Relaxed structures from a DFT study of an O vacancy near the interface of amorphous Al2O3 on amorphous InGaZnO4

They can include metastable forms and reference structures, such as a clean host or a free molecule. Learned potentials proposed many of the starting structures, and made any amorphous part.

A periodic cell (Al52Ga20In20O157Zn20, charge +2), relaxed in r2SCAN:
269
Lattice="11 0 0 0 11 0 0 0 25.6374" pbc="T T T"
O 7.676 9.491 0.175
O 0.338 9.907 0.217
In 2.589 3.965 0.515
Ga 8.13 3.645 0.593
Zn 7.036 0.227 0.739
Zn 3.614 0.54 0.713
O 5.778 7.223 0.677
Ga 5.745 5.362 1.078
In 10.957 6.114 1.145
In 3.61 7.519 1.096
O 1.43 7.701 1.106
In 9.486 9.078 1.057
O 6.083 3.195 1.204
O 8.981 5.226 1.155
O 3.897 5.395 1.287
O 3.18 2.222 1.636
Zn 10.998 2.894 1.625
O 3.396 9.778 1.562
O 0.466 0.967 1.729
O 9.121 2.552 1.704
Zn 1.518 9.635 1.84
O 0.985 4.459 2.136
O 5.85 0.268 2.335
O 8.828 10.585 2.448
O 9.704 7.506 2.5
Ga 5.844 2.086 2.611
O 6.429 5.542 2.866
Zn 8.489 5.81 3.014
Ga 10.405 0.301 3.073
O 4.333 7.678 3.093
Ga 2.878 2.02 3.43
O 0.429 9.71 3.466
In 4.311 9.855 3.487
Zn 8.911 2.834 3.615
O 1.108 6.695 3.674
O 7.206 2.05 3.853
O 4.633 2.668 3.894
Zn 5.035 4.681 3.992
Ga 1.379 4.857 3.956
Ga 10.789 7.953 3.953
O 2.923 0.334 4.093
In 7.427 10.897 4.166
O 1.635 2.991 4.317
O 9.414 4.533 4.284
Zn 2.919 7.098 4.297
In 6.073 7.309 4.304
O 6.071 9.369 4.444
O 10.158 1.427 4.503
O 3.244 5.162 4.557
O 7.98 6.875 4.982
Zn 1.631 10.18 5.019
O 2.995 8.829 5.12
Ga 5.738 2.407 5.529
O 6.215 4.211 5.536
O 8.816 10.056 5.501
Zn 0.16 2.949 5.658
O 10.694 8.102 5.747
O 6.586 0.863 5.95
O 0.891 4.904 5.885
In 8.325 4.978 5.983
O 5.074 6.811 6.117
In 2.82 4.063 6.399
In 9.815 0.537 6.52
O 4.151 2.337 6.587
In 8.716 8.235 6.606
Zn 0.321 6.524 6.732
O 0.872 10.744 6.715
In 3.907 8.29 6.94
O 9.736 2.637 7.014
Zn 2.754 0.924 7.103
O 1.516 2.527 7.165
O 4.158 10.389 7.319
Zn 5.678 5.387 7.366
O 9.438 6.295 7.393
O 1.778 7.671 7.595
In 6.365 10.814 7.686
O 7.447 4.436 7.802
O 7.052 8.803 7.782
Ga 0.841 9.281 7.874
O 4.024 4.517 8.051
O 8.446 0.417 8.154
In 8.094 2.558 8.502
O 6.08 1.882 8.632
Ga 4.415 2.709 8.555
O 10.129 9.023 8.555
In 0.261 3.055 8.778
Zn 8.549 5.521 9.029
O 3.337 1.166 9.112
O 4.211 8.315 9.056
Ga 3.881 10.209 9.228
O 5.952 6.109 9.257
O 1.958 9.754 9.338
O 10.95 1.116 9.499
O 9.463 3.821 9.635
Zn 2.26 7.589 9.564
In 6.326 8.143 9.637
O 5.703 10.393 9.831
O 1.711 3.897 9.989
In 9.347 10.97 10.018
Zn 1.647 0.52 10.077
Ga 9.998 7.902 10.075
O 8.327 7.076 10.217
Ga 4.691 5.283 10.286
O 4.553 3.415 10.386
O 0.491 6.919 10.351
Zn 6.1 1.303 10.544
O 8.051 1.553 10.574
O 3.202 6.393 10.752
Ga 2.893 3.005 11.18
O 9.755 9.367 11.246
In 1.21 5.317 11.562
O 2.188 1.394 11.669
In 9.208 2.894 11.676
O 3.42 9.366 11.779
Zn 7.528 6.289 11.937
Ga 4.238 7.508 11.937
O 5.44 5.928 11.988
O 5.922 8.478 11.952
O 5.207 1.232 12.225
O 0.006 3.633 12.252
Zn 5.055 10.329 12.319
O 8.142 4.557 12.389
O 2.821 4.213 12.549
O 10.095 1.074 12.693
Ga 0.916 1.296 12.966
Ga 9.805 8.954 13.034
O 8.333 7.742 13.231
Ga 2.31 9.149 13.258
Zn 4.355 4.906 13.377
O 0.562 8.308 13.363
O 3.272 7.382 13.481
O 0.571 5.623 13.595
Ga 5.911 2.057 13.664
O 7.762 2.198 13.743
Ga 6.71 8.448 13.737
O 1.515 10.769 13.84
O 5.864 3.867 14.027
Al 0.093 3.99 14.034
Al 7.757 4.054 14.03
O 6.29 10.201 14.051
O 0.945 2.456 14.354
O 9.493 9.986 14.512
Al 0.684 7.008 14.571
In 9.325 1.131 14.722
O 9.454 3.775 14.82
O 7.492 5.562 15.04
O 3.1 9.264 15.086
O 5.764 7.605 15.207
O 4.114 5.715 15.343
Al 3.648 7.536 15.287
O 5.337 1.463 15.365
O 10.257 7.281 15.568
Al 1.911 10.473 15.557
Al 6.237 10.957 15.642
O 1.976 6.808 15.715
Al 5.827 5.681 15.775
O 3.077 3.419 15.865
Al 9.833 9.02 15.939
O 0.677 4.291 16.003
Al 8.696 6.517 15.951
Al 1.429 2.526 16.078
Al 2.432 5.073 16.056
O 7.881 0.372 16.203
O 2.25 0.982 16.319
O 8.224 8.256 16.328
Al 4.621 2.772 16.393
O 0.448 9.711 16.357
O 10.583 1.93 16.564
Al 9.884 3.651 16.635
O 5.768 4.108 16.769
O 5.584 9.775 16.781
Al 6.543 8.222 16.89
O 9.021 5.241 17.172
O 8.159 2.897 17.255
O 3.961 7.708 17.255
O 6.659 6.384 17.357
Al 7.323 4.41 17.564
Al 7.953 1.225 17.752
Al 4.232 9.348 17.819
O 2.739 10.151 17.775
O 4.318 1.926 17.91
O 2.362 5.294 17.852
Al 2.661 1.058 18.134
O 1.595 2.604 18.072
Al 0.99 9.616 18.052
Al 2.746 6.935 18.286
O 10.447 3.677 18.499
O 1.275 7.903 18.506
O 6.545 0.592 18.632
Al 10.925 1.838 18.583
O 10.18 9.132 18.6
O 6.793 8.507 18.686
O 0.871 0.219 18.83
O 9.355 0.907 18.784
Al 1.22 4.274 18.757
Al 10.602 7.436 19.015
Al 7.207 6.789 19.111
O 7.503 4.76 19.307
Al 9.406 4.984 19.341
O 8.967 6.822 19.339
Al 5.164 1.57 19.438
O 0.151 5.818 19.595
O 4.613 9.389 19.613
Al 6.45 9.999 19.749
Al 9.533 10.399 19.677
O 3.555 6.803 19.848
O 3.311 0.947 19.903
O 0.518 1.964 20.434
O 2.041 4.218 20.357
O 6.002 6.399 20.353
O 5.964 2.842 20.478
O 8.041 10.248 20.514
Al 1.073 0.236 20.69
Al 4.929 7.802 20.693
O 5.571 0.385 20.832
Al 6.119 4.647 20.806
O 2.19 9.761 20.877
Al 3.857 10.567 20.914
O 9.687 4.404 20.994
Al 2.968 5.602 20.991
O 10.567 10.329 21.062
O 6.268 8.803 21.407
Al 1.466 2.959 21.483
Al 0.067 5.543 21.593
O 4.351 4.688 21.678
O 1.616 6.589 21.707
Al 6.539 1.607 21.856
Al 1.974 8.346 21.969
O 3.76 8.108 22.067
Al 7.619 9.659 22.131
O 8.229 2.149 22.231
Al 8.707 3.885 22.3
O 7.184 4.795 22.298
O 1.089 0.523 22.502
O 2.824 2.443 22.523
O 0.71 4.103 22.589
O 9.973 6.346 22.659
O 3.923 10.883 22.762
Al 10.67 10.309 22.867
O 6.913 0.067 23
Al 4.195 3.46 22.971
O 9.111 9.19 22.977
O 5.652 2.467 23.145
Al 2.557 0.858 23.325
O 0.833 8.911 23.253
Al 6.701 5.727 23.742
O 5.12 6.343 23.697
Al 9.371 7.554 23.676
Al 4.275 7.814 23.713
Al 5.363 10.762 23.81
Al 8.809 1.747 23.899
O 9.426 3.537 23.947
O 10.087 0.549 24.174
O 7.689 7.158 24.164
Al 0.167 3.929 24.253
O 5.426 9.065 24.287
O 4.111 3.486 24.74
O 2.855 7.982 24.702
O 2.218 0.537 24.975
Al 5.763 2.635 25.025
Al 1.079 8.37 25.017
O 6.75 4.602 25.128
O 5.258 0.812 25.241
O 7.596 1.966 25.178
O 1.004 5.161 25.172
O 10.317 7.651 25.186
Al 6.676 8.204 25.214
O 0.605 2.582 25.308
Al 0.514 0.747 25.515

A periodic cell (Al52Ga20In20O157Zn20, charge +2), relaxed in HSE06:
269
Lattice="11 0 0 0 11 0 0 0 25.6374" pbc="T T T"
O 7.562 9.222 0.013
O 0.224 9.885 0.127
In 2.515 3.917 0.584
Zn 3.605 0.547 0.724
O 5.619 7.258 0.739
Ga 8.193 3.45 0.766
In 9.404 8.928 0.839
Zn 6.864 10.81 0.926
Ga 5.636 5.385 1.048
In 10.865 6.06 1.01
O 8.835 5.127 1.097
In 3.474 7.52 1.145
O 1.338 7.71 1.101
O 6.184 3.268 1.273
O 3.794 5.389 1.274
O 3.284 9.806 1.634
O 0.414 0.845 1.69
O 3.102 2.184 1.719
Zn 0.077 2.8 1.706
Zn 1.39 9.752 1.799
O 9.211 2.418 1.863
O 0.889 4.482 2.12
O 8.633 10.458 2.248
O 5.714 0.241 2.433
O 9.641 7.417 2.363
Ga 5.798 2.074 2.609
O 6.32 5.586 2.847
Ga 10.168 0.253 2.924
Zn 8.375 5.773 2.962
O 4.209 7.671 3.126
O 0.253 9.688 3.401
Ga 2.813 1.993 3.512
In 4.137 9.837 3.573
O 1.045 6.672 3.681
O 7.157 1.998 3.84
Zn 8.886 2.784 3.756
Ga 10.699 7.907 3.839
O 4.587 2.649 3.899
Zn 4.971 4.666 3.988
Ga 1.3 4.843 3.952
O 2.814 0.342 4.246
O 1.453 2.961 4.233
In 7.278 10.877 4.205
O 9.294 4.552 4.27
Zn 2.831 7.059 4.344
In 5.959 7.311 4.299
O 10.047 1.288 4.439
O 5.926 9.36 4.47
O 3.167 5.103 4.565
O 7.858 6.885 4.961
Zn 1.421 10.119 4.99
O 2.849 8.812 5.142
Ga 5.677 2.422 5.546
O 6.168 4.213 5.517
O 8.675 10.036 5.48
O 10.567 8.076 5.635
Zn 0.158 2.944 5.718
O 0.86 4.912 5.899
O 6.514 0.878 5.971
In 8.236 5.014 5.964
O 4.968 6.813 6.118
In 9.736 0.5 6.457
In 2.781 4.114 6.46
In 8.625 8.212 6.542
O 4.112 2.377 6.599
Zn 0.256 6.57 6.684
O 0.762 10.724 6.718
In 3.824 8.312 6.934
O 9.706 2.578 6.967
Zn 2.759 0.934 7.062
O 1.505 2.543 7.183
O 9.37 6.32 7.349
O 4.132 10.394 7.291
Zn 5.63 5.417 7.402
O 1.697 7.71 7.603
In 6.357 10.812 7.695
O 7.422 4.434 7.786
O 7.038 8.804 7.793
Ga 0.806 9.33 7.941
O 8.428 0.42 8.132
O 3.999 4.519 8.069
In 8.091 2.555 8.49
Ga 4.406 2.716 8.586
O 10.111 9.062 8.635
O 6.08 1.896 8.654
In 0.261 3.015 8.818
Zn 8.555 5.515 9.006
O 4.184 8.333 9.024
O 3.329 1.167 9.1
Ga 3.875 10.228 9.192
O 5.917 6.12 9.283
O 1.966 9.774 9.359
O 10.961 1.102 9.553
O 9.458 3.795 9.599
Zn 2.244 7.603 9.576
In 6.289 8.143 9.635
O 5.693 10.386 9.793
O 1.704 3.882 10.001
In 9.361 10.924 9.963
Zn 1.669 0.528 10.131
Ga 9.978 7.903 10.128
O 8.322 7.054 10.219
O 4.529 3.429 10.398
Ga 4.686 5.293 10.354
O 0.477 6.919 10.361
Zn 6.149 1.264 10.556
O 8.102 1.515 10.573
O 3.209 6.432 10.77
Ga 2.88 3.013 11.213
O 9.73 9.374 11.285
In 1.207 5.324 11.557
O 2.205 1.395 11.719
In 9.223 2.855 11.706
O 3.404 9.373 11.854
O 5.439 5.942 12.023
Zn 7.544 6.268 11.951
Ga 4.228 7.525 11.98
O 5.905 8.491 11.956
O 5.262 1.228 12.24
O 10.996 3.66 12.227
O 8.143 4.524 12.392
Zn 5.019 10.342 12.389
O 2.842 4.26 12.53
O 10.144 1.102 12.793
Ga 0.968 1.254 13.055
Ga 9.808 8.947 13.073
O 8.318 7.75 13.232
Ga 2.318 9.143 13.341
Zn 4.362 4.907 13.426
O 0.575 8.308 13.376
O 3.286 7.384 13.532
O 0.597 5.622 13.577
Ga 5.936 2.061 13.689
Ga 6.702 8.449 13.741
O 7.783 2.189 13.772
O 5.889 3.866 14.038
Al 0.13 3.988 14.009
Al 7.789 4.042 14.045
O 1.545 10.75 13.955
O 6.264 10.188 14.085
O 1.064 2.515 14.333
Al 0.701 6.99 14.567
O 9.524 9.977 14.554
In 9.327 1.119 14.769
O 9.503 3.77 14.799
O 7.524 5.534 15.086
O 5.809 7.602 15.243
O 3.129 9.239 15.158
Al 3.635 7.511 15.341
O 5.348 1.471 15.385
O 4.141 5.723 15.379
O 10.252 7.272 15.507
O 1.973 6.79 15.73
Al 1.95 10.436 15.688
Al 6.222 10.955 15.668
Al 5.853 5.701 15.803
O 3.117 3.44 15.885
O 0.713 4.29 16.004
Al 8.726 6.521 15.984
Al 9.878 8.988 15.96
Al 1.481 2.541 16.072
Al 2.443 5.077 16.104
O 7.865 0.358 16.215
O 2.283 0.996 16.339
Al 4.651 2.79 16.419
O 8.271 8.259 16.38
O 0.469 9.653 16.441
O 10.634 1.918 16.525
Al 9.964 3.651 16.608
O 5.807 4.123 16.783
O 5.583 9.768 16.813
Al 6.58 8.238 16.901
O 8.207 2.88 17.174
O 9.092 5.223 17.151
O 3.956 7.666 17.336
O 6.735 6.397 17.37
Al 7.415 4.408 17.467
Al 7.957 1.24 17.741
Al 4.212 9.324 17.821
O 2.728 10.145 17.751
O 4.328 1.949 17.927
O 2.412 5.281 17.886
Al 2.671 1.063 18.148
O 1.634 2.609 18.088
Al 0.986 9.571 18.153
Al 2.776 6.889 18.424
O 10.495 3.647 18.474
O 6.546 0.643 18.648
Al 10.953 1.839 18.554
O 9.369 0.914 18.747
O 1.368 7.914 18.731
O 6.801 8.525 18.706
O 10.245 9.129 18.738
O 0.89 0.233 18.847
Al 1.314 4.261 18.84
Al 7.301 6.843 19.086
O 7.623 4.684 19.214
Al 9.526 4.984 19.277
O 9.044 6.776 19.321
Al 5.135 1.583 19.461
Al 10.693 7.508 19.474
O 0.3 5.696 19.621
O 4.6 9.381 19.618
Al 6.425 10.041 19.742
Al 9.515 10.428 19.676
O 3.348 0.925 19.898
O 3.626 6.672 19.974
O 6.087 6.351 20.324
O 0.563 2.007 20.424
O 2.317 4.154 20.416
O 5.888 2.925 20.513
O 8.013 10.245 20.49
Al 6.523 4.603 20.6
Al 1.023 0.273 20.712
Al 4.955 7.788 20.686
O 5.585 0.422 20.851
O 2.11 9.795 20.892
Al 3.82 10.533 20.931
O 9.636 4.51 20.971
O 10.449 10.551 21.113
Al 3.064 5.553 21.226
O 10.884 7.694 21.247
O 6.24 8.82 21.431
Al 1.489 2.989 21.472
Al 0.065 5.633 21.57
Al 1.677 8.229 21.747
Al 6.584 1.683 21.847
O 1.75 6.405 21.982
O 3.673 8.166 21.986
Al 7.604 9.692 22.114
O 8.169 2.394 22.245
O 7.12 4.882 22.276
O 4.355 4.901 22.424
O 2.76 2.374 22.541
O 0.684 4.084 22.545
Al 8.833 4.346 22.497
O 1.045 0.487 22.559
O 3.915 10.909 22.771
O 9.806 5.999 22.894
O 9.076 9.156 22.949
Al 10.576 10.424 22.876
O 6.981 0.128 22.992
Al 4.086 3.275 23.147
Al 10.109 7.706 23.119
O 5.533 2.264 23.205
O 0.681 8.844 23.262
Al 2.51 0.791 23.351
Al 5.88 5.467 23.383
Al 4.172 8.258 23.628
O 5.669 7.155 23.728
Al 5.4 0.087 23.813
Al 8.787 1.916 23.832
O 9.492 3.59 24.009
O 10.002 0.633 24.161
Al 0.214 3.914 24.228
O 5.202 9.436 24.454
O 2.834 8.028 24.711
O 3.974 3.226 24.875
O 6.147 4.664 24.918
O 2.186 0.468 25.001
O 10.344 7.571 25.012
Al 1.063 8.373 25.038
O 7.606 2.222 25.119
Al 5.788 2.719 25.117
Al 6.274 8.198 25.112
O 1.042 5.13 25.161
O 0.629 2.57 25.33
O 5.375 0.887 25.417
Al 0.456 0.742 25.472

A periodic cell (Al52Ga20In20O157Zn20, charge +1, net moment 1 μB), relaxed in HSE06:
269
Lattice="11 0 0 0 11 0 0 0 25.6374" pbc="T T T"
O 7.571 9.337 0.092
O 0.255 9.903 0.183
Ga 8.342 3.738 0.287
In 2.618 3.983 0.495
Zn 3.525 0.557 0.708
O 5.725 7.297 0.738
Zn 6.67 10.861 0.77
In 9.368 8.999 0.997
O 9.017 5.3 1.074
Ga 5.723 5.391 1.096
In 10.982 6.114 1.14
In 3.596 7.575 1.096
O 1.429 7.718 1.123
O 5.85 3.267 1.194
O 3.865 5.453 1.225
O 3.05 2.235 1.638
O 9.129 2.659 1.591
Zn 0.032 2.871 1.612
O 3.325 9.816 1.608
O 0.385 0.918 1.706
Zn 1.438 9.697 1.83
O 0.968 4.467 2.156
O 5.716 0.269 2.381
O 8.749 10.498 2.424
O 9.667 7.502 2.495
Ga 5.827 2.107 2.558
O 6.392 5.586 2.878
Zn 8.458 5.787 2.926
Ga 10.303 0.262 3.034
O 4.28 7.703 3.111
Ga 2.845 2.03 3.445
Zn 8.869 2.848 3.495
O 0.369 9.713 3.472
In 4.226 9.87 3.531
O 1.064 6.702 3.688
O 7.193 2.009 3.771
O 4.61 2.654 3.876
Ga 10.739 7.956 3.938
Zn 5.008 4.671 3.991
Ga 1.359 4.865 3.959
O 2.859 0.353 4.131
In 7.371 10.897 4.152
O 1.609 3.002 4.347
O 9.309 4.537 4.255
Zn 2.872 7.104 4.294
In 6.018 7.335 4.303
O 10.091 1.418 4.444
O 6.008 9.389 4.438
O 3.216 5.163 4.561
O 7.894 6.899 5.018
Zn 1.552 10.179 5.026
O 2.929 8.835 5.138
Ga 5.672 2.402 5.522
O 6.18 4.189 5.518
O 8.74 10.06 5.497
Zn 0.119 2.974 5.671
O 10.623 8.111 5.729
O 6.561 0.886 5.937
O 0.864 4.924 5.882
In 8.25 4.997 5.95
O 5.033 6.841 6.126
In 2.777 4.056 6.396
In 9.759 0.547 6.46
O 4.111 2.33 6.588
In 8.652 8.225 6.576
Zn 0.278 6.552 6.723
O 0.804 10.749 6.731
In 3.853 8.307 6.938
O 9.711 2.608 6.999
Zn 2.714 0.948 7.122
O 1.474 2.549 7.189
O 4.142 10.404 7.295
Zn 5.633 5.413 7.391
O 9.395 6.307 7.368
O 1.722 7.711 7.617
In 6.363 10.82 7.667
O 7.42 4.445 7.778
O 7.058 8.82 7.813
Ga 0.813 9.324 7.927
O 3.994 4.503 8.01
O 8.436 0.429 8.128
In 8.077 2.558 8.48
O 6.076 1.89 8.644
Ga 4.409 2.724 8.56
O 10.126 9.065 8.655
In 0.243 3.024 8.825
Zn 8.55 5.515 9.005
O 4.188 8.34 9.03
O 3.323 1.181 9.124
Ga 3.879 10.238 9.188
O 5.913 6.124 9.283
O 1.968 9.786 9.357
O 10.959 1.107 9.578
O 9.421 3.781 9.611
Zn 2.257 7.62 9.584
In 6.287 8.15 9.646
O 5.692 10.389 9.784
O 1.688 3.905 9.999
In 9.364 10.91 9.954
Zn 1.659 0.517 10.173
O 8.329 7.051 10.227
Ga 9.984 7.905 10.152
O 4.528 3.438 10.373
Ga 4.7 5.298 10.37
O 0.495 6.943 10.403
Zn 6.133 1.24 10.551
O 8.084 1.475 10.581
O 3.217 6.437 10.77
Ga 2.875 3.022 11.178
O 9.741 9.375 11.311
In 1.238 5.352 11.585
O 2.18 1.431 11.743
In 9.173 2.834 11.696
O 3.376 9.368 11.874
O 5.442 5.936 12.033
Zn 7.538 6.255 11.962
Ga 4.221 7.524 11.994
O 5.887 8.489 11.956
O 5.269 1.217 12.248
O 10.926 3.728 12.158
O 8.122 4.504 12.409
Zn 4.994 10.334 12.419
O 2.851 4.264 12.501
O 10.147 1.155 12.831
Ga 0.971 1.305 13.111
Ga 9.787 8.91 13.099
O 8.291 7.731 13.215
Zn 4.357 4.896 13.436
O 0.543 8.263 13.437
Ga 2.276 9.117 13.351
O 3.263 7.352 13.529
Ga 5.942 2.039 13.708
O 0.633 5.58 13.671
O 7.792 2.191 13.829
Ga 6.684 8.423 13.762
Al 10.993 3.989 13.901
O 1.516 10.76 13.943
O 5.874 3.841 14.034
Al 7.762 4.053 14.075
O 6.246 10.171 14.082
O 1.016 2.638 14.354
O 9.477 9.914 14.584
Al 0.664 6.962 14.661
In 9.3 1.04 14.796
O 9.483 3.883 14.851
O 7.47 5.558 15.068
O 3.09 9.223 15.13
O 5.747 7.595 15.23
Al 3.646 7.5 15.335
O 5.318 1.438 15.386
O 4.132 5.69 15.359
O 10.209 7.214 15.604
Al 1.927 10.43 15.677
Al 6.189 10.919 15.676
Al 5.829 5.666 15.836
O 1.979 6.757 15.773
O 3.068 3.393 15.87
Al 9.823 8.949 16.035
Al 1.385 2.527 16.117
Al 2.491 5.047 16.128
Al 8.657 6.463 16.061
O 7.828 0.287 16.234
O 2.221 0.995 16.322
O 10.521 1.87 16.41
Al 4.594 2.743 16.425
O 0.706 4.259 16.427
O 8.197 8.214 16.385
O 0.446 9.647 16.394
Al 9.841 3.563 16.678
O 5.741 4.081 16.793
O 5.54 9.746 16.81
Al 6.508 8.197 16.931
O 8.077 2.799 17.227
O 8.934 5.13 17.226
O 3.967 7.672 17.296
O 6.641 6.369 17.382
Al 7.282 4.307 17.621
O 2.71 10.155 17.71
Al 7.911 1.148 17.771
Al 4.185 9.318 17.837
O 4.283 1.905 17.936
O 2.6 5.218 17.893
O 1.522 2.514 18.125
Al 0.964 9.557 18.101
Al 2.623 1.034 18.154
Al 2.752 6.882 18.339
O 10.286 3.468 18.535
Al 1.13 4.306 18.476
O 1.377 7.93 18.604
O 10.186 9.065 18.596
O 6.495 0.548 18.66
Al 10.893 1.78 18.735
O 6.725 8.477 18.723
O 9.328 0.805 18.765
O 0.847 0.161 18.884
O 0.119 5.724 18.93
Al 7.204 6.768 19.142
Al 9.454 5.015 19.207
O 7.447 4.715 19.34
O 8.935 6.8 19.343
Al 10.675 7.414 19.282
Al 5.104 1.502 19.468
O 4.548 9.352 19.629
Al 9.484 10.292 19.656
Al 6.383 9.968 19.772
O 3.329 0.868 19.902
O 3.499 6.74 19.942
O 1.911 4.224 20.291
O 5.976 6.389 20.384
O 0.451 1.867 20.524
O 5.938 2.814 20.473
O 7.99 10.155 20.497
Al 0.975 0.15 20.748
Al 4.864 7.769 20.718
Al 6.171 4.628 20.783
O 5.574 0.348 20.88
O 9.757 4.663 20.939
O 2.072 9.712 20.887
Al 3.762 10.464 20.946
Al 2.975 5.445 21.011
O 0.064 7.462 21.023
O 10.42 10.368 21.107
Al 1.345 3.01 21.431
O 6.178 8.806 21.473
O 4.403 4.615 21.738
Al 0.086 5.695 21.732
Al 1.675 8.099 21.712
Al 6.613 1.653 21.763
O 3.627 8.188 22.001
O 1.834 6.263 22.078
Al 7.575 9.636 22.13
O 8.242 2.367 22.197
O 7.191 4.845 22.323
Al 8.873 4.153 22.371
O 2.686 2.419 22.5
O 1.014 0.347 22.583
O 0.504 3.993 22.599
O 3.857 10.913 22.755
Al 4.153 3.3 22.907
Al 10.548 10.305 22.881
O 7.078 0.165 22.987
O 9.856 5.994 23.042
O 9.026 9.088 22.993
O 5.524 2.177 23.117
Al 2.465 0.827 23.318
O 0.57 8.676 23.275
Al 9.938 7.652 23.487
Al 4.194 8.192 23.625
Al 5.388 0.085 23.69
Al 6.737 5.797 23.727
Al 8.644 1.724 23.824
O 5.461 6.944 23.78
O 9.353 3.571 24.122
O 9.957 0.555 24.153
Al 0.134 3.925 24.29
O 5.366 9.377 24.28
O 4.128 3.509 24.659
O 2.853 8.144 24.729
O 2.149 0.531 24.977
Al 6.436 8.153 25.043
O 7.491 2.141 25.092
Al 5.724 2.65 25.098
Al 1.083 8.403 25.074
O 6.729 4.756 25.151
O 1.041 5.12 25.192
O 10.324 7.622 25.227
O 5.228 0.855 25.311
O 0.57 2.557 25.303
Al 0.423 0.744 25.483
